Relaxed point defects in HgAl2TeSe3 (P1)

Each is one defect in a periodic cell, named by the atoms that it adds and removes. Nearby atoms may have rearranged, and its site needn't be the most stable one. Unless it was free, the lattice is the bulk crystal's, which may come from another functional.

One interstitial Hg atom (Al14Hg8Se21Te7, charge +2), loosely relaxed in r2SCAN+rVV10:
50
Lattice="3.0064 8.836 5.5203 -8.8909 2.8453 5.61 -0.1784 -5.8047 10.9995" pbc="T T T"
Hg -0.154 0.086 0.19
Al -0.042 2.874 2.838
Se -1.372 1.292 4.037
Se 1.342 4.318 4.235
Al 0.016 -0.023 5.477
Hg -2.98 2.808 5.597
Al 0.056 5.895 5.568
Te -1.334 -1.534 7.127
Se -4.627 1.277 7.051
Se 1.326 7.247 7.062
Te -1.234 4.271 7.154
Te -7.125 4.245 7.268
Al -3.117 -0.053 8.355
Al -2.955 5.72 8.469
Se -1.693 1.512 9.502
Se 1.565 4.301 9.463
Se -4.433 -1.659 9.575
Se -7.576 1.472 9.597
Se -4.36 4.138 9.58
Se -1.608 7.355 9.558
Se -4.248 10.192 9.783
Hg -0.277 -0.257 10.876
Al -3.041 -2.928 11.034
Hg -6.013 -0.083 11.1
Al -2.951 2.853 11.05
Hg -0.009 5.789 11.096
Al -2.842 8.707 11.085
Hg -5.776 5.533 11.351
Te 1.323 1.638 12.299
Se -1.729 4.299 12.536
Se -7.675 -1.666 12.555
Se -1.76 -1.59 12.582
Te -4.293 1.342 12.708
Se -7.615 4.156 12.65
Te -4.221 7.276 12.749
Al -6.128 -2.961 13.827
Al -6.083 2.816 13.912
Al -0.234 3.035 13.911
Al -6 8.785 13.941
Se -4.717 -1.457 15.044
Se -1.467 1.313 15.015
Se -4.666 4.399 15.049
Se 1.252 4.551 15.022
Se -7.41 1.194 15.093
Al -6.035 -0.12 16.513
Hg -2.941 3.042 16.473
Al -5.863 5.892 16.471
Se -4.495 1.174 17.884
Te -1.333 4.344 18.229
Hg -6.016 2.774 19.342

One interstitial Hg atom (Al14Hg8Se21Te7, charge +1, atomic moments summing to 0.6 μB), loosely relaxed in r2SCAN+rVV10:
50
Lattice="3.0064 8.836 5.5203 -8.8909 2.8453 5.61 -0.1784 -5.8047 10.9995" pbc="T T T"
Hg -0.17 0.095 0.185
Al -0.19 2.799 2.809
Se -1.499 1.194 4.018
Se 1.074 4.19 4.29
Al -0.028 -0.027 5.46
Hg -2.962 2.853 5.617
Al -0.043 5.876 5.567
Se 1.324 7.193 7.017
Te -1.32 -1.553 7.14
Se -4.575 1.281 7.088
Te -1.243 4.283 7.242
Te -7.157 4.293 7.255
Al -3.069 -0.048 8.384
Al -3.016 5.77 8.447
Hg -5.516 8.193 8.899
Se -4.455 -1.655 9.512
Se 1.544 4.28 9.518
Se -1.629 7.393 9.541
Se -7.62 1.488 9.556
Se -1.653 1.497 9.553
Se -4.394 4.173 9.582
Se -4.109 10.393 9.843
Al -3.053 -2.933 10.948
Hg -6.023 -0.054 11.035
Al -2.953 2.88 11.01
Hg -0.115 -0.123 11.069
Hg -0.054 5.853 11.089
Al -2.828 8.788 11.077
Hg -5.856 5.609 11.311
Se -7.628 -1.641 12.529
Se -1.796 -1.607 12.505
Te 1.581 1.508 12.537
Se -1.679 4.247 12.516
Se -7.661 4.154 12.626
Te -4.316 1.378 12.659
Te -4.229 7.307 12.718
Al -6.034 -2.895 13.793
Al -0.165 2.95 13.845
Al -6.128 2.813 13.882
Al -6.03 8.749 13.954
Se -4.626 -1.389 15.004
Se -1.5 1.311 14.971
Se -4.728 4.447 14.981
Se 1.251 4.531 14.976
Se -7.441 1.206 15.084
Hg -2.984 3.083 16.362
Al -6.022 -0.107 16.466
Al -5.893 5.859 16.531
Se -4.442 1.156 17.754
Te -1.336 4.342 18.132

One interstitial Al atom (Al15Hg7Se21Te7, charge +3), loosely relaxed in r2SCAN+rVV10:
50
Lattice="3.0064 8.836 5.5203 -8.8909 2.8453 5.61 -0.1784 -5.8047 10.9995" pbc="T T T"
Al -0.07 2.982 2.947
Se 1.404 4.526 4.035
Se -1.343 1.294 4.055
Hg -2.773 3.088 5.481
Al 0.044 0.106 5.581
Al 0.119 5.895 5.576
Se -4.494 1.273 7.017
Te -7.32 4.341 7.017
Te -1.296 -1.526 7.116
Se 1.407 7.248 7.117
Te -1.171 4.33 7.276
Al -3.016 5.84 8.343
Al -5.842 2.743 8.42
Al -2.983 -0.081 8.49
Se -4.366 -1.706 9.563
Se -1.614 1.523 9.576
Se 1.665 4.374 9.57
Se -1.628 7.336 9.61
Se -4.281 10.02 9.596
Se -4.395 4.217 9.718
Se -7.441 1.465 9.76
Al -2.944 8.717 11.047
Al -2.966 -2.993 11.053
Hg -0.012 -0.064 11.108
Al -2.885 2.815 11.107
Hg -0.031 5.79 11.123
Hg -5.768 -0.354 11.353
Hg -6.133 5.948 11.38
Se -1.709 -1.575 12.534
Se -7.646 -1.656 12.633
Te 1.628 1.491 12.637
Se -1.686 4.277 12.561
Se -7.595 4.242 12.737
Te -4.253 1.394 12.776
Te -4.146 7.214 12.79
Al -6.117 -3.015 13.891
Al -0.155 2.954 13.874
Al -5.907 8.762 13.933
Al -6.035 2.893 13.985
Se -4.702 -1.441 15.049
Se 1.294 4.527 15.002
Se -7.383 1.245 15.097
Se -1.456 1.34 15.107
Se -4.608 4.448 15.118
Hg 2.677 2.768 16.375
Al -5.882 0.04 16.492
Hg -3.024 2.927 16.625
Al -5.889 5.825 16.598
Se -4.719 1.348 18.088
Te -1.308 4.34 18.239

One interstitial Al atom (Al15Hg7Se21Te7, charge +2, atomic moments summing to 0.6 μB), loosely relaxed in r2SCAN+rVV10:
50
Lattice="3.0064 8.836 5.5203 -8.8909 2.8453 5.61 -0.1784 -5.8047 10.9995" pbc="T T T"
Al -0.045 2.972 2.925
Se -1.307 1.281 4.018
Se 1.399 4.528 4.036
Hg -2.775 3.072 5.477
Al 0.048 0.116 5.561
Al 0.118 5.887 5.598
Te -7.316 4.33 6.987
Te -1.283 -1.504 7.103
Se -4.511 1.256 7.052
Se 1.381 7.216 7.156
Te -1.153 4.339 7.302
Al -3.003 5.841 8.342
Al -5.86 2.751 8.412
Al -2.986 -0.09 8.494
Se -4.357 -1.716 9.561
Se -1.63 1.532 9.568
Se 1.684 4.331 9.595
Se -1.62 7.335 9.614
Se -4.227 9.995 9.59
Se -7.473 1.48 9.731
Se -4.395 4.221 9.711
Al -2.968 -2.979 11.052
Hg -0.013 -0.036 11.113
Al -2.903 2.812 11.113
Hg -0.018 5.779 11.106
Al -2.924 8.714 11.059
Hg -5.831 -0.322 11.301
Hg -6.12 5.947 11.37
Se -1.707 -1.58 12.541
Se -1.692 4.271 12.555
Se -7.66 -1.676 12.687
Te 1.632 1.495 12.676
Se -7.585 4.231 12.731
Te -4.253 1.394 12.781
Te -4.143 7.218 12.794
Al -6.099 -3.009 13.909
Al -0.159 2.976 13.887
Al -5.927 8.74 13.941
Al -6.021 2.892 13.989
Se -4.699 -1.396 15.013
Se 1.259 4.597 14.959
Se -7.381 1.263 15.107
Se -1.442 1.347 15.122
Se -4.605 4.449 15.135
Hg 2.61 2.735 16.303
Al -5.885 0.032 16.485
Hg -3.021 2.923 16.642
Al -5.868 5.815 16.646
Se -4.719 1.337 18.088
Te -1.295 4.351 18.237

Se in place of one Al atom (Al13Hg7Se22Te7, charge +3), loosely relaxed in r2SCAN+rVV10:
49
Lattice="3.0064 8.836 5.5203 -8.8909 2.8453 5.61 -0.1784 -5.8047 10.9995" pbc="T T T"
Al -0.073 2.776 2.924
Se 1.321 4.46 3.932
Se -1.567 1.293 4.07
Al 0.07 5.86 5.446
Al 0.046 0.267 5.464
Hg -2.965 2.935 5.698
Se 1.253 1.697 6.899
Se 1.289 7.281 6.957
Se -4.504 1.276 7.089
Te -1.099 -1.43 7.189
Te -1.224 4.394 7.189
Te -7.102 3.81 7.599
Al -2.976 0.066 8.48
Al -2.966 5.855 8.451
Se -4.28 -1.688 9.473
Se -7.558 1.789 9.49
Se 1.684 4.487 9.534
Se -1.665 1.658 9.646
Se -1.534 7.444 9.588
Se -4.269 10.055 9.634
Se -4.326 4.321 9.668
Hg -0.259 5.502 10.9
Al -2.929 -3 10.979
Hg -0.097 0.015 11.067
Al -3.004 2.972 11.13
Hg -5.85 6.022 11.103
Al -2.83 8.802 11.102
Hg -5.688 -0.341 11.209
Hg -5.872 11.632 11.196
Se -1.63 -1.684 12.482
Se -7.628 -1.619 12.502
Te 1.651 1.454 12.596
Te -4.45 1.495 12.741
Se -1.71 4.314 12.679
Te -4.195 7.367 12.81
Al -6.362 2.99 13.744
Al -6.202 -2.958 13.901
Al -0.118 2.917 13.864
Al -5.98 8.969 13.855
Se -8.031 1.341 14.569
Se -1.524 1.346 15.008
Se -4.845 4.363 15.037
Se 1.345 4.477 14.988
Se -4.742 -1.341 15.107
Hg -3.043 3.021 16.459
Al -5.941 5.852 16.551
Se -6.079 -0.019 16.656
Se -4.706 1.352 18.046
Te -1.39 4.428 18.174

Se in place of one Al atom (Al13Hg7Se22Te7, charge +1), relaxed in r2SCAN+rVV10:
49
Lattice="3.0064 8.836 5.5203 -8.8909 2.8453 5.61 -0.1784 -5.8047 10.9995" pbc="T T T"
Al -0.053 2.926 2.864
Se -1.396 1.305 4.003
Se 1.358 4.487 4.003
Al 0.03 0.07 5.463
Al 0.072 5.882 5.48
Hg 2.991 8.801 5.532
Hg -2.97 2.876 5.569
Se -4.587 1.336 7.049
Se 1.361 7.249 6.982
Te -1.282 -1.453 7.144
Te -1.298 4.402 7.141
Te -7.121 4.18 7.297
Se -4.53 7.376 7.365
Al -3.066 0.037 8.384
Al -2.976 5.907 8.482
Se -4.388 -1.608 9.527
Se -7.581 1.564 9.544
Se 1.563 4.358 9.498
Se -1.683 1.608 9.556
Se -4.334 4.283 9.615
Se -1.516 7.433 9.618
Se -4.284 10.077 9.626
Al -3.01 -2.915 10.983
Hg -5.995 -0.071 11.06
Hg -0.124 0.052 11.062
Al -2.966 2.964 11.067
Hg 0.002 5.805 11.146
Al -2.851 8.795 11.071
Hg -5.927 5.828 11.166
Se -7.66 -1.641 12.495
Se -1.71 -1.583 12.497
Te 1.601 1.505 12.622
Se -7.616 4.282 12.589
Se -1.69 4.323 12.583
Te -4.351 1.424 12.681
Te -4.207 7.29 12.74
Al -6.185 -3.011 13.803
Al -6.162 2.887 13.884
Al -0.172 2.983 13.87
Al -5.992 8.807 13.909
Se -4.694 -1.491 14.904
Se -7.635 1.246 14.967
Se -1.517 1.372 15.044
Se 1.276 4.543 15.006
Se -4.73 4.388 15.093
Al -5.966 5.85 16.536
Se -5.95 0.081 16.592
Hg -3.107 2.89 16.623
Te -1.347 4.383 18.142

Se in place of one Al atom (Al13Hg7Se22Te7, charge +2, atomic moments summing to 0.6 μB), relaxed in r2SCAN+rVV10:
49
Lattice="3.0064 8.836 5.5203 -8.8909 2.8453 5.61 -0.1784 -5.8047 10.9995" pbc="T T T"
Al -0.041 2.895 2.87
Se -1.424 1.298 4.01
Se 1.358 4.489 3.983
Al 0.073 0.139 5.456
Al 0.082 5.885 5.474
Hg -2.926 2.896 5.605
Se 1.356 7.272 6.975
Se -4.534 1.322 7.053
Te -1.217 -1.435 7.158
Te -1.257 4.401 7.16
Te -7.076 4.086 7.343
Al -3.026 0.069 8.445
Al -2.944 5.883 8.5
Se -4.347 -1.617 9.516
Se -7.55 1.628 9.531
Se 1.595 4.405 9.503
Se -1.667 1.647 9.603
Se -4.326 4.296 9.641
Se -1.489 7.433 9.636
Se -4.288 10.022 9.612
Al -2.984 -2.927 10.993
Hg -5.946 -0.095 11.045
Hg -0.089 0.014 11.029
Al -2.983 2.969 11.11
Hg -0.053 5.687 11.122
Hg -5.893 5.897 11.148
Al -2.83 8.791 11.094
Hg -5.882 11.629 11.13
Se -7.658 -1.639 12.468
Se -1.685 -1.598 12.501
Te 1.598 1.489 12.611
Se -1.714 4.333 12.649
Se -7.625 4.388 12.56
Te -4.388 1.427 12.712
Te -4.195 7.31 12.774
Al -6.233 -3.002 13.827
Al -6.271 2.886 13.819
Al -0.165 2.962 13.881
Al -5.974 8.867 13.901
Se -7.873 1.236 14.74
Se -4.762 -1.445 15.004
Se -1.526 1.367 15.05
Se 1.288 4.527 15.007
Se -4.81 4.332 15.082
Al -5.977 5.839 16.531
Se -6.022 0.032 16.609
Hg -3.084 2.95 16.581
Te -1.362 4.416 18.178
Se -4.701 1.47 18.257

Te in place of one Hg atom (Al14Hg6Se21Te8, charge +4), loosely relaxed in r2SCAN+rVV10:
49
Lattice="3.0064 8.836 5.5203 -8.8909 2.8453 5.61 -0.1784 -5.8047 10.9995" pbc="T T T"
Al -0.166 2.763 2.886
Se 1.322 4.354 3.905
Se -1.415 1.106 4.151
Al 0.056 5.866 5.287
Al 0.192 -0.014 5.554
Hg -2.853 2.856 5.632
Se 1.566 7.19 6.859
Se -4.546 1.335 7.079
Te -7.18 4.073 7.139
Te -1.2 4.495 7.141
Te -1.625 -1.655 7.261
Al -3.101 5.877 8.352
Al -3.226 0.05 8.598
Se -1.689 -3.732 9.074
Se -4.458 4.263 9.516
Se 1.6 4.359 9.514
Se -1.668 7.498 9.473
Se -4.63 -1.552 9.64
Se -1.682 1.564 9.591
Se -4.099 10.013 9.611
Se -7.474 1.467 9.68
Al -3.092 -2.778 10.937
Hg -0.184 5.771 10.885
Al -3.057 2.949 10.992
Hg -0.115 0.003 11.161
Hg -6.02 5.77 11.175
Al -2.778 8.7 11.214
Hg -6.003 -0.031 11.387
Se -1.745 -1.628 12.545
Se -1.823 4.421 12.452
Te 1.613 1.58 12.649
Se -7.654 -1.655 12.677
Se -7.643 4.235 12.724
Te -4.221 7.184 12.733
Te -4.245 1.467 12.796
Al -0.154 3.209 13.629
Al -5.952 -2.892 13.806
Al -6.068 2.924 13.995
Al -5.838 8.743 14.028
Se -1.35 1.663 15.037
Se -4.612 -1.391 15.081
Se -7.469 1.314 15.126
Se -4.632 4.507 15.095
Al -5.988 -0.005 16.448
Al -5.885 5.878 16.587
Hg -3.183 2.928 16.653
Se -4.844 1.351 18.057
Te -1.263 4.339 18.09
Te -6.041 5.722 21.872

Te in place of one Hg atom (Al14Hg6Se21Te8, charge +2), relaxed in r2SCAN+rVV10:
49
Lattice="3.0064 8.836 5.5203 -8.8909 2.8453 5.61 -0.1784 -5.8047 10.9995" pbc="T T T"
Al -0.114 2.939 2.867
Se -1.385 1.292 4.027
Se 1.374 4.458 3.976
Al 0.041 5.832 5.431
Al 0.034 0.026 5.493
Hg -2.933 2.853 5.609
Te -1.332 -1.475 7.144
Se -4.596 1.344 7.07
Te -7.222 4.211 7.122
Se 1.342 7.191 7.057
Te -1.23 4.372 7.18
Al -3.079 0.027 8.39
Al -3.045 5.85 8.384
Se -4.456 -1.579 9.547
Se -1.668 1.588 9.546
Se -4.413 4.248 9.538
Se 1.564 4.31 9.542
Se -1.592 7.381 9.547
Se -7.571 1.517 9.59
Se -4.085 10.049 9.555
Al -3.089 -2.81 11.044
Al -2.999 2.951 11.003
Hg -6.013 -0.028 11.141
Hg -0.083 0.045 11.057
Hg -0.02 5.837 11.123
Al -2.772 8.738 11.115
Hg -5.962 5.763 11.179
Se -1.731 -1.52 12.52
Se -1.744 4.344 12.525
Se -7.641 -1.607 12.601
Se -7.613 4.245 12.619
Te -4.297 1.444 12.693
Te 1.615 1.531 12.666
Te -4.232 7.272 12.703
Al -6.027 -2.867 13.827
Al -0.225 3.006 13.79
Al -6.08 2.927 13.915
Al -5.936 8.734 14.024
Se -4.634 -1.359 15.05
Se 1.182 4.698 14.951
Se -7.419 1.312 15.107
Se -1.494 1.415 15.059
Se -4.668 4.484 15.094
Te 2.719 2.887 16.349
Al -5.953 0.029 16.465
Hg -3.132 2.949 16.614
Al -5.913 5.87 16.602
Se -4.775 1.342 18.077
Te -1.328 4.379 18.159

Te in place of one Al atom (Al13Hg7Se21Te8, charge +3), loosely relaxed in r2SCAN+rVV10:
49
Lattice="3.0064 8.836 5.5203 -8.8909 2.8453 5.61 -0.1784 -5.8047 10.9995" pbc="T T T"
Al -0.071 2.801 2.918
Se 1.33 4.463 3.936
Se -1.539 1.284 4.045
Al 0.056 0.222 5.44
Al 0.087 5.87 5.449
Hg -2.924 2.903 5.709
Se 1.247 1.665 6.879
Se 1.321 7.272 6.965
Se -4.528 1.306 7.095
Te -1.171 -1.408 7.162
Te -1.212 4.406 7.181
Te -7.094 3.861 7.555
Al -3.012 0.079 8.484
Al -2.906 5.878 8.495
Se -4.303 -1.671 9.487
Se -7.554 1.689 9.54
Se 1.652 4.434 9.515
Se -1.675 1.669 9.631
Se -1.468 7.454 9.635
Se -4.259 10.042 9.631
Se -4.305 4.331 9.655
Al -2.944 -2.984 10.98
Hg -0.198 5.512 10.966
Hg -5.783 -0.269 11.148
Hg -0.139 0.047 11.079
Al -3.004 2.979 11.133
Hg -5.85 5.999 11.1
Al -2.821 8.796 11.112
Hg -5.873 11.613 11.165
Se -1.644 -1.669 12.487
Se -7.64 -1.63 12.496
Te 1.642 1.457 12.597
Te -4.444 1.473 12.728
Se -1.714 4.314 12.689
Te -4.191 7.342 12.802
Al -6.353 2.974 13.726
Al -6.2 -2.99 13.855
Al -0.124 2.921 13.87
Al -5.975 8.926 13.883
Se -8.073 1.352 14.551
Se -1.521 1.336 15.006
Se -4.853 4.34 15.043
Se 1.334 4.488 14.991
Se -4.728 -1.406 15.063
Hg -3.024 3.022 16.447
Al -5.949 5.843 16.545
Te -6.166 0.073 16.655
Se -4.625 1.465 18.186
Te -1.368 4.405 18.166

Te in place of one Al atom (Al13Hg7Se21Te8, charge +1), loosely relaxed in r2SCAN+rVV10:
49
Lattice="3.0064 8.836 5.5203 -8.8909 2.8453 5.61 -0.1784 -5.8047 10.9995" pbc="T T T"
Al -0.08 2.915 2.874
Se -1.423 1.293 4.01
Se 1.34 4.485 3.988
Al 0.01 0.061 5.462
Al 0.065 5.875 5.475
Hg 2.966 8.797 5.539
Hg -2.973 2.849 5.604
Se 1.353 7.227 6.986
Te -1.312 -1.449 7.139
Se -4.612 1.352 7.089
Te -1.309 4.416 7.145
Te -7.165 4.138 7.352
Se -4.452 7.488 7.479
Al -3.083 0.036 8.392
Al -2.93 5.954 8.519
Se -4.4 -1.613 9.53
Se 1.551 4.328 9.506
Se -7.604 1.524 9.573
Se -1.697 1.615 9.552
Se -4.313 4.315 9.603
Se -1.465 7.467 9.655
Se -4.266 10.107 9.66
Al -3.013 -2.926 10.97
Hg -6.002 -0.095 11.08
Hg -0.148 0.084 11.078
Al -2.973 2.974 11.06
Hg -5.928 5.847 11.135
Al -2.843 8.804 11.092
Hg 0.004 5.786 11.15
Se -7.652 -1.662 12.518
Se -1.707 -1.595 12.475
Se -7.634 4.312 12.548
Te 1.612 1.493 12.628
Se -1.691 4.313 12.588
Te -4.365 1.442 12.671
Te -4.214 7.287 12.735
Al -6.15 -3.055 13.775
Al -6.181 2.927 13.84
Al -0.17 2.97 13.866
Al -6.007 8.782 13.919
Se -4.595 -1.573 14.806
Se -7.682 1.318 14.911
Se -1.522 1.35 15.021
Se 1.278 4.536 14.993
Se -4.738 4.391 15.083
Al -5.961 5.845 16.546
Te -5.876 0.123 16.573
Hg -3.098 2.889 16.58
Te -1.325 4.336 18.107

Te in place of one Al atom (Al13Hg7Se21Te8, charge +2, atomic moments summing to 0.7 μB), relaxed in r2SCAN+rVV10:
49
Lattice="3.0064 8.836 5.5203 -8.8909 2.8453 5.61 -0.1784 -5.8047 10.9995" pbc="T T T"
Al -0.069 2.891 2.881
Se -1.445 1.293 4.015
Se 1.348 4.479 3.975
Al 0.042 0.114 5.453
Al 0.081 5.879 5.468
Hg 2.978 8.768 5.513
Hg -2.919 2.852 5.661
Se 1.252 1.529 6.933
Se 1.348 7.254 6.98
Te -1.28 -1.427 7.134
Se -4.584 1.343 7.087
Te -1.257 4.411 7.162
Te -7.129 4.057 7.376
Se -4.429 7.389 7.37
Al -3.062 0.059 8.433
Al -2.9 5.914 8.534
Se -4.369 -1.628 9.521
Se -7.576 1.589 9.549
Se 1.577 4.371 9.505
Se -1.684 1.636 9.579
Se -4.312 4.316 9.625
Se -4.277 10.04 9.628
Se -1.449 7.458 9.664
Al -2.984 -2.931 10.98
Hg -5.956 -0.109 11.06
Hg -0.13 0.056 11.054
Al -2.979 2.976 11.09
Hg -0.025 5.712 11.145
Hg -5.902 5.887 11.138
Al -2.829 8.793 11.104
Se -7.656 -1.648 12.487
Se -1.687 -1.601 12.488
Te 1.608 1.482 12.613
Se -1.705 4.321 12.631
Te -4.384 1.437 12.691
Te -4.204 7.301 12.765
Al -6.208 -3.031 13.799
Al -6.248 2.911 13.8
Al -0.161 2.959 13.869
Al -5.992 8.833 13.908
Se -7.851 1.279 14.751
Se -4.683 -1.517 14.939
Se -1.521 1.354 15.031
Se 1.292 4.527 14.994
Se -4.794 4.348 15.076
Hg -3.052 2.962 16.546
Al -5.972 5.839 16.535
Te -6.017 0.119 16.567
Te -1.331 4.391 18.162

Hg in place of one Se atom (Al14Hg8Se20Te7, charge -2), loosely relaxed in r2SCAN+rVV10:
49
Lattice="3.0064 8.836 5.5203 -8.8909 2.8453 5.61 -0.1784 -5.8047 10.9995" pbc="T T T"
Al 0.009 2.982 2.784
Se -1.366 1.424 4.004
Se 1.377 4.525 4.065
Al -0.001 0.064 5.396
Hg 2.818 8.186 5.434
Hg -3.205 2.833 5.501
Al 0.062 5.849 5.591
Se -4.704 1.209 6.973
Te -1.304 -1.431 7.08
Te -1.383 4.227 7.056
Te -7.261 4.318 7.085
Se 1.021 7.097 7.364
Al -3.07 0.077 8.298
Al -3.017 5.754 8.404
Se -7.741 1.539 9.41
Hg -4.121 10.101 9.42
Se -4.368 -1.501 9.523
Se 1.493 4.12 9.539
Se -1.644 1.572 9.56
Se -4.37 4.178 9.611
Se -1.643 7.23 9.671
Al -2.915 -2.78 10.933
Hg -5.936 0.243 10.851
Al -2.901 2.953 11.059
Hg -5.927 5.796 11.143
Hg 0.051 5.779 11.083
Al -3.084 8.554 11.078
Hg 0.049 0.159 11.201
Se -7.615 -1.321 12.268
Se -1.696 -1.437 12.526
Se -7.564 4.187 12.554
Se -1.604 4.262 12.587
Te -4.271 1.443 12.695
Te 1.82 1.569 12.807
Te -4.296 7.126 12.918
Al -6.243 -2.697 13.631
Al -6.051 2.923 13.934
Al -0.025 3.09 13.981
Al -6.155 8.66 13.972
Se -4.766 -1.274 14.99
Se 1.348 4.701 15.021
Se -7.398 1.371 15.139
Se -1.383 1.433 15.097
Se -4.623 4.371 15.2
Al -6.025 0.025 16.571
Al -5.858 5.879 16.596
Hg -2.937 2.899 16.782
Se -4.668 1.342 18.101
Te -1.304 4.638 18.124

Hg in place of one Se atom (Al14Hg8Se20Te7, charge -4), loosely relaxed in r2SCAN+rVV10:
49
Lattice="3.0064 8.836 5.5203 -8.8909 2.8453 5.61 -0.1784 -5.8047 10.9995" pbc="T T T"
Al 0.149 2.93 2.859
Se -1.129 1.266 3.882
Se 1.515 4.498 4.024
Hg -3.566 2.339 5.107
Al 0.07 5.684 5.523
Al -0.025 0.038 5.557
Al -5.387 0.577 5.688
Hg 2.886 8.688 5.782
Te -1.54 4.066 6.698
Te -7.088 4.31 7.094
Se 1.24 7.064 7.127
Te -1.458 -1.375 7.152
Se -4.863 1.388 7.887
Al -2.88 5.823 8.059
Al -3.074 0.071 8.541
Se 1.604 4.054 9.408
Hg -1.986 7.683 9.451
Se -1.583 1.637 9.633
Se -4.207 4.371 9.559
Se -4.314 -1.655 9.733
Se -7.766 1.375 9.723
Se -4.259 10.282 9.806
Hg -0.232 5.955 10.607
Al -2.849 3.112 11.04
Hg -6.004 -0.056 11.096
Al -2.981 -2.984 11.15
Hg -0.088 0.076 11.154
Hg -5.662 5.866 11.245
Se -7.49 4.277 12.495
Se -1.647 -1.611 12.594
Te -4.284 1.538 12.566
Te 1.707 1.493 12.7
Se -1.611 4.305 12.674
Te -4.077 7.521 12.656
Al -6.202 -2.839 13.946
Al -6.063 2.952 13.86
Al -0.128 2.973 13.903
Al -6.016 8.598 13.979
Se -4.836 -1.075 14.713
Se -7.518 1.438 15.021
Se -1.393 1.314 15.074
Se -4.586 4.398 15.076
Se 1.268 4.494 15.151
Al -6.095 0.05 16.323
Al -5.898 5.78 16.515
Hg -3.054 2.8 16.622
Se -4.825 1.28 17.89
Se -4.695 7.188 18.003
Te -1.444 4.368 18.267

Hg in place of one Se atom (Al14Hg8Se20Te7, charge -1, atomic moments summing to 0.5 μB), loosely relaxed in r2SCAN+rVV10:
49
Lattice="3.0064 8.836 5.5203 -8.8909 2.8453 5.61 -0.1784 -5.8047 10.9995" pbc="T T T"
Al 0.005 2.96 2.794
Se -1.367 1.39 4.002
Se 1.368 4.515 4.059
Al 0.004 0.052 5.419
Hg -3.128 2.84 5.507
Al 0.025 5.833 5.562
Se -4.693 1.278 7.012
Te -1.31 -1.451 7.093
Te -7.214 4.313 7.112
Te -1.376 4.267 7.112
Se 1.051 7.117 7.297
Al -3.069 0.067 8.308
Al -3.048 5.811 8.409
Hg -4.191 10.234 9.385
Se -4.344 -1.552 9.509
Se -7.728 1.516 9.451
Se -1.638 1.562 9.57
Se -4.364 4.203 9.611
Se 1.45 4.175 9.581
Se -1.741 7.373 9.664
Al -2.874 -2.847 10.898
Hg -5.926 0.173 10.867
Al -2.9 2.964 11.053
Hg -5.945 5.779 11.14
Hg -0.041 5.875 11.084
Hg 0.031 0.087 11.162
Al -3.136 8.686 11.165
Hg -5.94 11.062 11.281
Se -7.596 -1.37 12.301
Se -1.688 -1.485 12.5
Se -7.583 4.197 12.57
Se -1.611 4.275 12.59
Te -4.281 1.447 12.667
Te 1.788 1.542 12.766
Te -4.323 7.149 12.903
Al -6.1 -2.713 13.57
Al -6.06 2.918 13.92
Al -0.046 3.049 13.952
Al -6.166 8.666 14.006
Se -4.706 -1.284 14.982
Se -7.402 1.343 15.115
Se -1.423 1.402 15.062
Se 1.415 4.55 15.058
Se -4.648 4.403 15.163
Al -6.006 0.014 16.535
Al -5.884 5.886 16.591
Hg -2.976 2.91 16.706
Se -4.693 1.364 18.072
Te -1.258 4.55 18.086

Hg in place of one Se atom (Al14Hg8Se20Te7, charge -3, atomic moments summing to 0.5 μB), relaxed in r2SCAN+rVV10:
49
Lattice="3.0064 8.836 5.5203 -8.8909 2.8453 5.61 -0.1784 -5.8047 10.9995" pbc="T T T"
Al 0.164 2.94 2.825
Se -1.073 1.243 3.861
Se 1.505 4.526 4
Hg -3.565 1.971 4.952
Al 0.047 5.698 5.515
Al 0.064 0.073 5.558
Hg 2.912 8.673 5.691
Te -1.583 4.046 6.63
Te -7.092 4.284 7.072
Se 1.253 7.093 7.089
Te -1.284 -1.31 7.284
Se -4.794 1.429 7.801
Al -2.992 5.748 7.956
Al -3.043 0.116 8.567
Hg -1.971 7.545 9.336
Se 1.477 4.303 9.567
Se -4.241 4.358 9.567
Se -4.298 -1.622 9.715
Se -7.678 1.402 9.727
Se -1.56 1.671 9.656
Se -4.246 10.14 9.78
Hg -0.203 6.36 11.019
Al -2.971 -2.981 11.116
Hg -0.08 0.041 11.143
Al -2.87 3.1 11.057
Hg -5.99 -0.082 11.153
Hg -5.707 5.903 11.19
Al -2.482 9.227 11.276
Se -7.7 -1.656 12.528
Se -7.478 4.338 12.537
Se -1.655 -1.615 12.585
Te -4.273 1.525 12.63
Se -1.614 4.349 12.632
Te 1.681 1.507 12.685
Te -4.106 7.457 12.729
Al -6.207 -2.929 13.918
Al -6.053 2.98 13.877
Al -0.139 3 13.88
Al -6.03 8.674 14.011
Se -4.774 -1.271 14.808
Se -7.461 1.415 15.027
Se -1.402 1.345 15.06
Se -4.648 4.503 15.074
Se 1.284 4.512 15.108
Al -6.061 -0.017 16.305
Hg -3.127 2.826 16.54
Al -5.987 5.865 16.528
Se -4.861 1.293 17.86
Te -1.454 4.329 18.183
